Relaxed point defects in SrSbRb (P4/nmm)

Each is one defect in a periodic cell, named by the atoms that it adds and removes. Nearby atoms may have rearranged, and its site needn't be the most stable one. Unless it was free, the lattice is the bulk crystal's, which may come from another functional.

Sb in place of one Sr atom (Rb16Sb17Sr15, charge -3), relaxed in r2SCAN+rVV10:
48
Lattice="0 11.2442 -8.5438 11.2442 0 -8.5438 -11.2442 0 -8.5438" pbc="T T T"
Rb -1.35 9.942 -22.392
Rb 1.507 6.995 -20.267
Sb -1.322 4.188 -18.756
Sb 4.213 9.873 -18.815
Sb -1.461 9.87 -18.739
Sr 4.214 7.006 -17.158
Sr 1.656 3.902 -17.113
Sr -4.197 4.278 -17.084
Sr -1.386 7.018 -17.088
Sr -7.029 7.136 -17.057
Sr 1.386 9.817 -17.079
Sr 7.042 9.816 -17.085
Sr -1.406 1.422 -16.977
Sr -9.688 10.068 -17.014
Sr -4.388 10.075 -17.033
Sb 1.436 6.923 -15.43
Sb 6.993 6.928 -15.43
Sb -4.2 7.103 -15.376
Sb 1.07 1.468 -14.938
Rb 4.203 9.739 -14.309
Rb -7.057 4.359 -14.116
Rb 4.224 3.786 -13.909
Rb -1.354 4.201 -13.875
Rb -1.517 9.891 -13.872
Rb -7.04 10.513 -13.927
Rb -4.732 1.388 -11.766
Rb 1.436 7.059 -11.764
Rb 7.017 7.076 -11.76
Rb -4.325 6.978 -11.731
Rb 7.258 1.418 -11.453
Rb 1.177 1.431 -11.448
Sb 4.218 9.404 -10.829
Sb -7.035 4.495 -10.591
Sb 4.213 4.295 -10.253
Sb -1.488 4.2 -10.208
Sb -1.351 9.88 -10.21
Sb -7.042 0.468 -9.06
Sr 4.21 1.449 -8.614
Sr -4.468 3.91 -8.575
Sr 1.379 4.272 -8.541
Sr -1.429 7.034 -8.544
Sr -1.417 1.424 -8.439
Sb 1.464 1.426 -6.842
Sb 6.959 1.426 -6.849
Sb 1.385 7.095 -6.83
Sb -3.9 1.472 -6.402
Rb -1.472 4.215 -5.34
Rb 1.762 1.355 -3.196

Sb in place of one Sr atom (Rb16Sb17Sr15, charge -5), relaxed in r2SCAN+rVV10:
48
Lattice="0 11.2442 -8.5438 11.2442 0 -8.5438 -11.2442 0 -8.5438" pbc="T T T"
Rb -1.327 9.886 -22.417
Rb 1.446 6.957 -20.305
Sb 4.22 9.883 -18.776
Sb -1.283 4.187 -18.719
Sb -1.524 9.869 -18.724
Sr 4.217 6.983 -17.208
Sr 1.876 3.755 -17.083
Sr -4.171 4.261 -17.086
Sr -1.407 7.031 -17.089
Sr 1.364 9.799 -17.092
Sr 7.076 9.799 -17.091
Sr -9.37 10.304 -17.094
Sr -4.679 10.305 -17.092
Sr -1.357 1.409 -16.971
Sb 1.436 6.914 -15.461
Sb 7 6.912 -15.465
Sb -4.246 7.15 -15.452
Sb 0.918 1.414 -14.782
Rb -7.026 4.495 -14.284
Rb 4.221 9.577 -14.286
Rb -1.338 4.168 -13.866
Rb -1.466 9.881 -13.862
Rb -7.025 10.474 -13.853
Rb 4.217 3.472 -13.837
Rb -4.89 1.408 -11.781
Rb -4.252 6.945 -11.757
Rb 1.479 7.082 -11.778
Rb 6.978 7.08 -11.78
Rb 1.135 1.403 -11.348
Rb 7.303 1.405 -11.345
Sb -7.033 4.704 -10.851
Sb 4.23 9.347 -10.854
Sb -1.52 4.18 -10.174
Sb 4.221 4.176 -10.236
Sb -1.278 9.874 -10.173
Sr 4.225 7.07 -8.665
Sb -7.025 1.403 -8.548
Sr 4.222 1.409 -8.542
Sr -4.685 3.747 -8.54
Sr 1.369 4.256 -8.545
Sr -1.398 7.028 -8.548
Sr -1.447 1.4 -8.424
Sb 1.45 1.405 -6.852
Sb 6.994 1.407 -6.854
Sb 1.445 7.147 -6.914
Sb -3.725 1.394 -6.235
Rb -1.474 4.166 -5.327
Rb 2.098 1.413 -3.238

Sb in place of one Sr atom (Rb16Sb17Sr15, charge -2, atomic moments summing to 0.4 μB), relaxed in r2SCAN+rVV10:
48
Lattice="0 11.2442 -8.5438 11.2442 0 -8.5438 -11.2442 0 -8.5438" pbc="T T T"
Rb -1.166 9.641 -22.413
Rb 1.592 6.92 -20.289
Sb 4.208 9.735 -18.817
Sb -1.335 4.119 -18.74
Sb -1.482 9.919 -18.736
Sr -1.417 7.018 -17.184
Sr 1.636 3.816 -17.109
Sr -4.211 4.28 -17.067
Sr 1.39 9.764 -17.052
Sr 7.027 9.766 -17.051
Sr -9.624 10.206 -17.108
Sr -4.454 10.218 -17.11
Sr 4.21 6.98 -16.961
Sr -7.039 7.067 -16.981
Sr -1.457 1.398 -16.848
Sb 1.359 6.88 -15.413
Sb 7.057 6.885 -15.41
Sb -4.199 7.161 -15.414
Sb 1.118 1.384 -14.913
Rb -7.03 3.895 -14.003
Rb 4.214 10.208 -13.983
Rb 4.211 3.602 -13.908
Rb -1.156 4.375 -13.875
Rb -1.664 9.65 -13.875
Rb -7.042 10.345 -13.912
Rb -3.816 1.398 -11.866
Rb 1.617 7.114 -11.762
Rb 6.783 7.113 -11.763
Rb -4.424 6.94 -11.744
Rb 1.103 1.38 -11.427
Rb 7.315 1.385 -11.426
Sb -7.033 4.484 -10.511
Sb 4.205 9.588 -10.501
Sb 4.21 4.313 -10.285
Sb -1.484 4.119 -10.197
Sb -1.348 9.917 -10.196
Sb -7.036 1.438 -9.787
Sr 4.21 1.405 -8.778
Sr -4.457 3.825 -8.566
Sr -1.414 7.017 -8.64
Sr 1.39 4.276 -8.522
Sr -1.367 1.399 -8.301
Sb 1.554 1.404 -6.88
Sb 6.869 1.408 -6.879
Sb 1.367 7.153 -6.867
Sb -3.944 1.396 -6.369
Rb -1.67 4.386 -5.325
Rb 0.993 1.393 -3.324

Sb in place of one Sr atom (Rb16Sb17Sr15, charge -4, atomic moments summing to 0.4 μB), loosely relaxed in r2SCAN+rVV10:
48
Lattice="0 11.2442 -8.5438 11.2442 0 -8.5438 -11.2442 0 -8.5438" pbc="T T T"
Rb -1.223 9.842 -22.42
Rb 1.441 6.824 -20.291
Sb 4.227 9.783 -18.762
Sb -1.317 4.193 -18.711
Sb -1.564 9.889 -18.728
Sr 4.213 6.897 -17.17
Sr -4.189 4.264 -17.062
Sr -1.445 7.054 -17.083
Sr 1.354 9.775 -17.115
Sr 7.09 9.771 -17.096
Sr -9.324 10.361 -17.121
Sr -4.72 10.358 -17.112
Sr -1.379 1.395 -16.952
Sr 1.677 3.86 -17.013
Sb 1.411 6.922 -15.443
Sb 7.014 6.906 -15.449
Sb -4.263 7.162 -15.417
Sb 0.994 1.399 -14.818
Rb -7.025 4.407 -14.273
Rb 4.214 9.601 -14.281
Rb 4.223 3.56 -13.882
Rb -1.564 9.835 -13.873
Rb -1.281 4.169 -13.85
Rb -7.017 10.339 -13.827
Rb -4.727 1.356 -11.818
Rb 1.461 7.162 -11.756
Rb 6.995 7.164 -11.764
Rb -4.246 6.814 -11.728
Rb 1.168 1.42 -11.362
Rb 7.283 1.417 -11.364
Sb 4.228 9.418 -10.833
Sb -7.042 4.429 -10.746
Sb -1.492 4.183 -10.166
Sb 4.224 4.182 -10.235
Sb -1.245 9.884 -10.177
Sb -7.028 1.858 -8.827
Sr 4.227 7.096 -8.657
Sr 4.225 1.376 -8.586
Sr -4.491 3.85 -8.471
Sr 1.389 4.258 -8.529
Sr -1.366 7.045 -8.536
Sr -1.426 1.391 -8.404
Sb 1.467 1.384 -6.882
Sb 6.98 1.387 -6.868
Sb 1.463 7.157 -6.89
Sb -3.798 1.394 -6.273
Rb -1.524 4.169 -5.306
Rb 1.92 1.373 -3.279

Rb in place of one Sb atom (Rb17Sb15Sr16, charge +2), relaxed in r2SCAN+rVV10:
48
Lattice="0 11.2442 -8.5438 11.2442 0 -8.5438 -11.2442 0 -8.5438" pbc="T T T"
Rb -2.258 9.043 -22.154
Rb 1.329 7.011 -20.313
Sb -1.39 4.345 -18.956
Sb -6.882 9.85 -18.959
Sb -1.278 9.962 -18.919
Sb 4.268 9.982 -18.817
Sr 4.187 7.032 -17.27
Sr 1.368 4.197 -17.158
Sr -1.36 7.122 -17.181
Sr -4.112 9.881 -17.178
Sr -4.105 4.249 -17.07
Sr -6.989 7.137 -17.067
Sr 7.05 9.83 -17.082
Sr 1.467 9.866 -17.122
Sb 6.908 6.907 -15.442
Sb 1.435 6.985 -15.425
Sb -4.142 7.096 -15.382
Rb 4.379 4.377 -13.98
Rb 4.042 9.598 -13.976
Rb -1.292 9.946 -14.004
Rb 0.232 0.153 -13.888
Rb -6.753 4.473 -13.893
Rb -1.619 4.49 -13.889
Rb -6.733 9.621 -13.889
Rb -4.228 1.33 -11.763
Rb 6.774 1.352 -11.793
Rb 1.352 6.759 -11.794
Rb 6.755 6.752 -11.658
Rb -4.04 7.195 -11.723
Rb 1.74 1.753 -11.174
Sb -1.486 9.759 -10.431
Sb -7.082 4.16 -10.338
Sb -1.258 4.274 -10.265
Sb 4.26 4.261 -10.14
Sr 9.835 1.419 -8.994
Sr 1.427 9.828 -9.016
Sr -4.21 4.184 -8.724
Sr -7.041 1.364 -8.616
Sr -1.377 1.466 -8.576
Sr -1.411 7.056 -8.528
Sr 4.389 1.451 -8.305
Sr 1.454 4.392 -8.296
Sb -4.255 1.431 -6.878
Sb 1.444 1.441 -6.887
Sb 7.387 1.397 -6.803
Sb 1.403 7.398 -6.805
Rb -1.649 4.049 -5.431
Rb 1.652 1.663 -3.376

Rb in place of one Sb atom (Rb17Sb15Sr16, charge -2), relaxed in r2SCAN+rVV10:
48
Lattice="0 11.2442 -8.5438 11.2442 0 -8.5438 -11.2442 0 -8.5438" pbc="T T T"
Rb -2.09 9.302 -22.247
Rb 1.31 6.95 -20.303
Sb -1.378 4.374 -18.993
Sb -6.8 9.86 -19.023
Sb -1.327 9.912 -18.868
Sb 4.266 9.94 -18.795
Sr 4.19 7.023 -17.19
Sr 1.464 9.887 -17.152
Sr -4.062 4.228 -17.076
Sr -1.356 7.06 -17.129
Sr -7.004 7.204 -17.067
Sr 7.021 9.823 -17.057
Sr -4.148 9.879 -17.13
Sr 1.346 4.059 -16.975
Sb 1.429 7.064 -15.451
Sb 6.938 6.959 -15.351
Sb -4.154 7.077 -15.357
Rb 0.676 0.294 -14.265
Rb 4.033 9.59 -13.995
Rb -1.276 9.927 -14.037
Rb 4.355 4.282 -13.864
Rb -6.7 4.459 -13.915
Rb -6.779 9.627 -13.855
Rb -1.616 4.314 -13.841
Rb 1.329 6.536 -11.879
Rb 6.666 1.293 -11.825
Rb -4.286 1.317 -11.744
Rb -4.082 7.115 -11.695
Rb 6.825 6.833 -11.649
Rb 1.695 1.803 -11.223
Sb -1.615 9.693 -10.495
Sb -7.051 4.2 -10.322
Sb -1.31 4.309 -10.2
Sb 4.245 4.282 -10.045
Sr 1.427 9.855 -9.249
Sr 9.905 1.414 -9.054
Sr -1.369 1.478 -8.597
Sr -4.235 4.202 -8.632
Sr -7.183 1.328 -8.498
Sr -1.426 7.089 -8.485
Sr 4.358 1.433 -8.304
Sr 1.419 4.421 -8.238
Sb -4.207 1.423 -6.904
Sb 1.424 1.442 -6.881
Sb 7.335 1.394 -6.829
Sb 1.408 7.466 -6.831
Rb -1.711 4.057 -5.441
Rb 1.685 1.815 -3.372

Rb in place of one Sb atom (Rb17Sb15Sr16, charge +1, atomic moments summing to 0.3 μB), relaxed in r2SCAN+rVV10:
48
Lattice="0 11.2442 -8.5438 11.2442 0 -8.5438 -11.2442 0 -8.5438" pbc="T T T"
Rb -2.223 9.132 -22.187
Rb 1.32 6.975 -20.299
Sb -1.39 4.36 -18.951
Sb -6.866 9.849 -18.961
Sb -1.288 9.949 -18.912
Sb 4.274 9.97 -18.801
Sr 4.183 7.023 -17.247
Sr -1.356 7.114 -17.174
Sr -4.12 9.882 -17.175
Sr 1.367 4.098 -17.074
Sr -4.091 4.241 -17.061
Sr -6.993 7.154 -17.061
Sr 7.05 9.828 -17.081
Sr 1.466 9.876 -17.138
Sb 6.916 6.921 -15.418
Sb 1.427 7.005 -15.443
Sb -4.142 7.094 -15.376
Rb 0.346 0.208 -13.985
Rb 4.042 9.599 -13.98
Rb -1.293 9.943 -14.021
Rb 4.342 4.337 -13.945
Rb -1.582 4.433 -13.881
Rb -6.755 4.476 -13.896
Rb -6.771 9.652 -13.881
Rb 6.752 1.345 -11.808
Rb 1.348 6.733 -11.812
Rb -4.269 1.334 -11.748
Rb 6.767 6.758 -11.662
Rb -4.058 7.167 -11.719
Rb 1.776 1.802 -11.203
Sb -1.535 9.713 -10.466
Sb -7.076 4.164 -10.323
Sb -1.271 4.285 -10.244
Sb 4.269 4.272 -10.104
Sr 1.407 9.868 -9.082
Sr 9.88 1.396 -9.042
Sr -4.22 4.184 -8.697
Sr -1.367 1.466 -8.593
Sr -7.142 1.359 -8.535
Sr -1.415 7.062 -8.519
Sr 4.39 1.447 -8.307
Sr 1.45 4.398 -8.296
Sb -4.236 1.423 -6.9
Sb 1.446 1.446 -6.89
Sb 7.389 1.389 -6.814
Sb 1.399 7.407 -6.817
Rb -1.651 4.051 -5.432
Rb 1.685 1.701 -3.369

Sr in place of one Sb atom (Rb16Sb15Sr17, charge +1, atomic moments summing to 0.5 μB), relaxed in r2SCAN+rVV10:
48
Lattice="0 11.2442 -8.5438 11.2442 0 -8.5438 -11.2442 0 -8.5438" pbc="T T T"
Rb -1.668 9.572 -22.443
Rb 1.398 7.267 -20.319
Sb -1.514 4.313 -18.997
Sb -6.931 9.733 -18.993
Sb -1.357 9.881 -18.784
Sb 4.169 9.875 -18.78
Sr 1.337 4.245 -17.379
Sr -1.418 7.023 -17.123
Sr 4.212 7.012 -17.128
Sr -4.217 9.825 -17.124
Sr 7.042 9.845 -17.134
Sr 1.404 9.757 -16.948
Sb 1.406 6.875 -15.381
Sb -4.221 7.023 -15.351
Sb 7.035 7.028 -15.381
Sr 1.441 1.46 -14.517
Rb 4.294 9.773 -14.001
Rb -6.961 4.282 -13.944
Rb -1.682 4.48 -13.892
Rb 4.524 4.509 -13.889
Rb -6.771 9.569 -13.891
Rb -1.478 9.761 -13.936
Rb -3.976 1.395 -11.773
Rb 6.802 1.411 -11.77
Rb 1.418 6.793 -11.77
Rb -4.223 7.026 -11.665
Rb 7.042 7.039 -11.7
Rb 1.392 1.381 -10.91
Sb -6.991 4.249 -10.37
Sb -1.422 9.821 -10.356
Sb 4.156 4.154 -10.254
Sb -1.359 4.163 -10.24
Sr -6.996 1.338 -8.827
Sr 9.82 1.482 -8.791
Sr 1.481 9.82 -8.787
Sr -4.223 4.208 -8.59
Sr 7.015 4.223 -8.59
Sr -1.393 7.038 -8.594
Sr 4.225 7.015 -8.59
Sr -1.481 1.398 -8.405
Sr 4.281 1.399 -8.415
Sr 1.405 4.276 -8.413
Sb -4.362 1.404 -6.837
Sb 1.402 1.396 -6.85
Sb 7.156 1.406 -6.842
Sb 1.41 7.153 -6.842
Rb -1.468 4.289 -5.458
Rb 1.396 1.385 -3.334

Sr in place of one Sb atom (Rb16Sb15Sr17, charge +3), loosely relaxed in r2SCAN+rVV10:
48
Lattice="0 11.2442 -8.5438 11.2442 0 -8.5438 -11.2442 0 -8.5438" pbc="T T T"
Rb -1.723 9.52 -22.42
Rb 1.404 7.395 -20.324
Sb -1.486 4.275 -18.966
Sb -6.972 9.765 -18.959
Sb -1.345 9.893 -18.772
Sb 4.154 9.888 -18.772
Sr 1.406 4.36 -17.554
Sr -1.427 7.022 -17.129
Sr 4.232 7.021 -17.122
Sr -4.218 9.816 -17.132
Sr 7.032 9.83 -17.132
Sr 1.402 9.723 -16.896
Sb 1.405 6.754 -15.365
Sb -4.226 7.018 -15.368
Sb 7.037 7.031 -15.371
Sr 1.471 1.547 -14.395
Rb -6.956 4.293 -13.951
Rb -1.765 4.564 -13.862
Rb 4.583 4.571 -13.864
Rb -6.694 9.492 -13.868
Rb -1.495 9.753 -13.941
Rb 4.307 9.776 -13.946
Rb -3.856 1.405 -11.776
Rb 6.688 1.403 -11.767
Rb 1.411 6.689 -11.764
Rb -4.227 7.026 -11.676
Rb 7.045 7.039 -11.683
Rb 1.39 1.369 -10.811
Sb -6.949 4.282 -10.421
Sb -1.454 9.779 -10.404
Sb -1.343 4.142 -10.237
Sb 4.142 4.136 -10.249
Sr -6.887 1.404 -8.984
Sr 9.708 1.407 -8.945
Sr 1.41 9.711 -8.925
Sr -4.208 4.225 -8.582
Sr 7.01 4.222 -8.595
Sr -1.408 7.02 -8.59
Sr 4.224 7.009 -8.599
Sr -1.507 1.396 -8.356
Sr 4.307 1.396 -8.367
Sr 1.403 4.295 -8.37
Sb -4.47 1.4 -6.822
Sb 1.403 1.389 -6.848
Sb 7.258 1.405 -6.823
Sb 1.409 7.241 -6.823
Rb -1.466 4.297 -5.408
Rb 1.393 1.376 -3.372

Sr in place of one Sb atom (Rb16Sb15Sr17, charge -1, atomic moments summing to 0.5 μB), relaxed in r2SCAN+rVV10:
48
Lattice="0 11.2442 -8.5438 11.2442 0 -8.5438 -11.2442 0 -8.5438" pbc="T T T"
Rb -1.765 9.491 -22.352
Rb 1.39 7.147 -20.265
Sb -1.468 4.285 -19.002
Sb -6.949 9.771 -19.012
Sb -1.359 9.885 -18.781
Sb 4.215 9.876 -18.757
Sr -1.392 7.01 -17.158
Sr -4.231 9.85 -17.158
Sr -4.151 4.214 -17.081
Sr 1.357 4.158 -17.145
Sr 4.185 6.978 -17.136
Sr -7.028 7.098 -17.078
Sr 7.063 9.828 -17.111
Sr 1.419 9.811 -17.022
Sb -4.194 7.046 -15.367
Sb 1.388 7.001 -15.39
Sb 6.994 6.997 -15.371
Sr 1.168 1.121 -14.613
Rb -1.441 9.793 -14.07
Rb -6.93 4.309 -13.965
Rb 4.249 9.746 -14.029
Rb 4.34 4.331 -13.886
Rb -1.574 4.457 -13.855
Rb -6.761 9.655 -13.851
Rb 6.86 1.404 -11.778
Rb 1.414 6.841 -11.784
Rb -4.092 1.39 -11.724
Rb 6.908 6.909 -11.692
Rb -4.184 7.041 -11.674
Rb 1.525 1.553 -10.963
Sb -1.526 9.726 -10.534
Sb -7.023 4.219 -10.395
Sb -1.368 4.222 -10.206
Sb 4.224 4.232 -10.173
Sr 9.809 1.357 -8.811
Sr 1.361 9.802 -8.835
Sr -7.074 1.351 -8.615
Sr -4.266 4.185 -8.589
Sr -1.417 7.073 -8.561
Sr -1.436 1.42 -8.475
Sr 4.301 1.419 -8.412
Sr 1.418 4.31 -8.4
Sb 1.418 1.419 -6.852
Sb -4.244 1.386 -6.842
Sb 7.124 1.391 -6.815
Sb 1.393 7.138 -6.809
Rb -1.503 4.248 -5.477
Rb 1.477 1.481 -3.307

Sr in place of one Sb atom (Rb16Sb15Sr17, charge -3), loosely relaxed in r2SCAN+rVV10:
48
Lattice="0 11.2442 -8.5438 11.2442 0 -8.5438 -11.2442 0 -8.5438" pbc="T T T"
Rb -1.771 9.46 -22.308
Rb 1.393 7.176 -20.294
Sb -1.492 4.281 -19.028
Sb -6.956 9.75 -19.043
Sb -1.393 9.856 -18.722
Sb 4.245 9.876 -18.735
Sr 1.354 4.119 -17.184
Sr -4.14 4.201 -17.087
Sr -1.383 6.967 -17.124
Sr 4.205 7.008 -17.133
Sr -7.051 7.121 -17.079
Sr -4.275 9.862 -17.121
Sr 7.116 9.858 -17.075
Sr 1.423 9.828 -17.034
Sb -4.208 7.036 -15.373
Sb 1.435 7.021 -15.419
Sb 6.994 6.992 -15.378
Sr 1.162 1.112 -14.479
Rb -1.454 9.783 -14.101
Rb 4.245 9.78 -14.054
Rb -6.949 4.286 -14.007
Rb 4.315 4.318 -13.885
Rb -1.587 4.469 -13.826
Rb -6.745 9.641 -13.811
Rb -4.057 1.385 -11.762
Rb 6.863 1.389 -11.783
Rb 1.399 6.858 -11.78
Rb 6.927 6.936 -11.682
Rb -4.2 7.03 -11.668
Rb 1.512 1.543 -11.022
Sb -1.527 9.708 -10.577
Sb -6.977 4.269 -10.413
Sb -1.369 4.242 -10.191
Sb 4.228 4.242 -10.177
Sr 9.837 1.341 -8.77
Sr 1.348 9.857 -8.78
Sr -7.092 1.347 -8.66
Sr -4.235 4.2 -8.584
Sr -1.414 1.421 -8.483
Sr 4.268 1.418 -8.451
Sr -1.388 7.113 -8.534
Sr 1.414 4.282 -8.435
Sb -4.208 1.432 -6.854
Sb 1.421 1.423 -6.852
Sb 7.019 1.425 -6.813
Sb 1.417 7.043 -6.811
Rb -1.473 4.247 -5.496
Rb 1.429 1.426 -3.302

Sr in place of one Sb atom (Rb16Sb15Sr17, charge +2, atomic moments summing to 0.2 μB), loosely relaxed in r2SCAN+rVV10:
48
Lattice="0 11.2442 -8.5438 11.2442 0 -8.5438 -11.2442 0 -8.5438" pbc="T T T"
Rb -1.667 9.572 -22.422
Rb 1.404 7.377 -20.332
Sb -1.501 4.277 -18.975
Sb -6.975 9.757 -18.963
Sb 4.159 9.877 -18.755
Sb -1.358 9.877 -18.744
Sr 1.407 4.29 -17.554
Sr -1.421 7.001 -17.122
Sr 4.23 7.013 -17.116
Sr -4.238 9.825 -17.125
Sr 7.04 9.833 -17.127
Sr 1.403 9.717 -16.898
Sb 1.406 6.754 -15.384
Sb -4.229 7.018 -15.365
Sb 7.041 7.03 -15.362
Sr 1.485 1.58 -14.416
Rb -6.959 4.294 -13.967
Rb 4.317 9.78 -13.957
Rb -1.742 4.528 -13.86
Rb 4.567 4.549 -13.862
Rb -6.741 9.531 -13.866
Rb -1.507 9.748 -13.949
Rb -3.883 1.405 -11.778
Rb 6.722 1.407 -11.769
Rb 1.412 6.728 -11.764
Rb -4.232 7.027 -11.667
Rb 7.053 7.047 -11.678
Rb 1.38 1.343 -10.855
Sb -6.929 4.298 -10.434
Sb -1.455 9.778 -10.402
Sb -1.348 4.147 -10.225
Sb 4.148 4.142 -10.243
Sr -6.96 1.408 -8.962
Sr 9.789 1.412 -8.895
Sr 1.412 9.798 -8.861
Sr -4.212 4.22 -8.58
Sr 7.017 4.214 -8.594
Sr -1.401 7.028 -8.588
Sr 4.214 7.017 -8.598
Sr -1.505 1.394 -8.363
Sr 4.295 1.394 -8.383
Sr 1.404 4.28 -8.387
Sb -4.455 1.404 -6.84
Sb 1.4 1.383 -6.848
Sb 7.226 1.405 -6.845
Sb 1.409 7.209 -6.844
Rb -1.458 4.303 -5.419
Rb 1.386 1.355 -3.363

Sr in place of one Sb atom (Rb16Sb15Sr17, charge -2, atomic moments summing to 0.3 μB), relaxed in r2SCAN+rVV10:
48
Lattice="0 11.2442 -8.5438 11.2442 0 -8.5438 -11.2442 0 -8.5438" pbc="T T T"
Rb -1.748 9.498 -22.351
Rb 1.406 7.106 -20.267
Sb -1.48 4.288 -19.028
Sb -6.941 9.752 -19.032
Sb -1.375 9.864 -18.768
Sb 4.218 9.863 -18.758
Sr 1.366 4.106 -17.174
Sr -4.131 4.189 -17.071
Sr -1.382 6.982 -17.148
Sr 4.188 6.973 -17.128
Sr -7.048 7.105 -17.073
Sr 7.074 9.842 -17.111
Sr -4.25 9.854 -17.149
Sr 1.415 9.819 -17.031
Sb -4.197 7.042 -15.373
Sb 1.403 7.011 -15.405
Sb 6.999 7.01 -15.366
Sr 1.167 1.266 -14.597
Rb -1.448 9.788 -14.071
Rb -6.944 4.289 -13.989
Rb 4.249 9.773 -14.034
Rb 4.324 4.333 -13.872
Rb -1.584 4.458 -13.815
Rb -6.753 9.638 -13.841
Rb 6.906 1.397 -11.765
Rb 1.401 6.835 -11.786
Rb -4.074 1.403 -11.739
Rb 6.923 6.92 -11.675
Rb -4.198 7.031 -11.682
Rb 1.527 1.533 -11.021
Sb -1.531 9.722 -10.533
Sb -6.992 4.253 -10.422
Sb -1.397 4.234 -10.173
Sb 4.239 4.236 -10.158
Sr 9.858 1.369 -8.788
Sr 1.377 9.846 -8.812
Sr -7.125 1.356 -8.648
Sr -4.28 4.191 -8.567
Sr -1.405 7.089 -8.553
Sr -1.43 1.416 -8.48
Sr 4.28 1.415 -8.432
Sr 1.413 4.292 -8.42
Sb -4.232 1.394 -6.849
Sb 1.413 1.418 -6.847
Sb 7.075 1.375 -6.81
Sb 1.384 7.088 -6.799
Rb -1.477 4.247 -5.49
Rb 1.443 1.466 -3.279

One interstitial Rb atom (Rb35Sb34Sr34, charge +1), relaxed in r2SCAN+rVV10:
103
Lattice="16.8662 5.6221 0 5.6221 0 17.0876 11.2442 -11.2442 -8.5438" pbc="T T T"
Sb 23.897 -4.215 -6.796
Sb 12.67 -9.844 -6.746
Rb 9.744 -6.906 -5.395
Rb 21.181 -6.906 -5.398
Rb 15.465 -6.314 -5.369
Rb 15.463 -9.833 -4.279
Rb 11.945 -9.841 -3.184
Rb 7.02 -4.19 -3.155
Rb 12.532 -4.122 -3.15
Rb 18.383 -4.139 -3.16
Rb 23.869 -4.222 -3.146
Sb 15.45 -7.057 -1.8
Sb 21.06 -1.479 -1.774
Sb 15.437 -1.431 -1.773
Sb 9.784 -7.063 -1.735
Sb 21.13 -7.065 -1.725
Sb 9.808 -1.412 -1.699
Sr 21.065 1.342 -0.099
Sr 15.459 -9.837 0.015
Sr 12.635 -7.053 -0.044
Sr 18.269 -7.06 -0.045
Sr 15.443 -4.251 -0.042
Sr 21.069 -4.259 0.02
Sr 9.806 -4.25 0.002
Sr 18.247 -1.455 -0.023
Sr 23.851 -1.452 0.002
Sr 12.645 -1.413 0.002
Sr 4.212 1.403 0.004
Sr 9.826 1.403 0.048
Sr 15.458 1.375 -0.022
Sr 18.284 4.204 0.047
Sr 23.896 -7.041 0.064
Sr 26.659 -4.224 0.109
Sr 7 -1.418 0.057
Sb 18.268 -9.842 1.745
Sb 6.99 -4.272 1.73
Sb 18.239 -4.263 1.718
Sb 12.636 -4.248 1.718
Sb 18.273 1.342 1.72
Sb 23.847 -4.228 1.795
Sb 29.517 -4.209 1.751
Sb 7.007 1.408 1.795
Sb 12.656 1.398 1.754
Rb 9.936 -1.529 3.148
Rb 21.073 -1.461 3.148
Rb 15.446 -1.449 3.147
Rb 15.365 4.085 3.148
Rb 26.733 -7.056 3.209
Rb 9.862 -7.04 3.167
Rb 15.461 -7.032 3.173
Rb 21.055 -7.014 3.203
Rb 4.206 -2.12 3.18
Rb 18.262 -9.838 5.388
Rb 7.149 -4.299 5.386
Rb 12.682 -4.228 5.381
Rb 18.25 -4.224 5.359
Rb 23.926 -4.229 5.4
Rb 29.538 -4.209 5.381
Rb 18.156 1.322 5.386
Rb 7.731 1.399 5.359
Rb 12.672 1.391 5.406
Sb 4.221 -1.361 6.743
Sb 15.5 -7.027 6.828
Sb 21.086 -7.021 6.838
Sb 9.905 -1.382 6.812
Sb 15.48 -1.372 6.794
Sb 26.726 -1.375 6.808
Sb 21.091 -1.332 6.761
Sb 15.422 4.234 6.818
Sb 26.687 -7.031 6.852
Sr 21.084 -4.145 8.445
Sr 12.673 -7.022 8.538
Sr 15.49 -4.19 8.527
Sr 26.711 -4.191 8.537
Sr 7.042 -1.375 8.493
Sr 18.291 -1.354 8.536
Sr 23.897 -1.353 8.523
Sr 21.092 1.461 8.508
Sr 18.273 4.249 8.507
Sr 15.483 -9.838 8.581
Sr 18.293 -7.017 8.602
Sr 23.881 -7.014 8.602
Sr 9.879 -4.188 8.561
Sr 12.697 -1.397 8.574
Sr 15.469 1.428 8.572
Sr 9.892 1.399 8.66
Sb 12.691 -4.217 10.297
Sb 18.297 -4.15 10.278
Sb 23.883 -4.148 10.262
Sb 18.296 1.455 10.277
Sb 23.905 1.454 10.255
Sb 12.698 1.395 10.352
Rb 9.828 -1.42 11.738
Rb 15.452 -1.369 11.727
Rb 26.726 -1.374 11.684
Rb 21.088 -1.341 11.688
Rb 21.086 4.22 11.716
Rb 18.263 1.402 13.922
Rb 23.86 1.417 13.903
Rb 12.652 1.407 13.968
Sb 9.833 -1.413 15.369
Sb 21.104 4.218 15.376
Sr 18.276 4.214 17.083
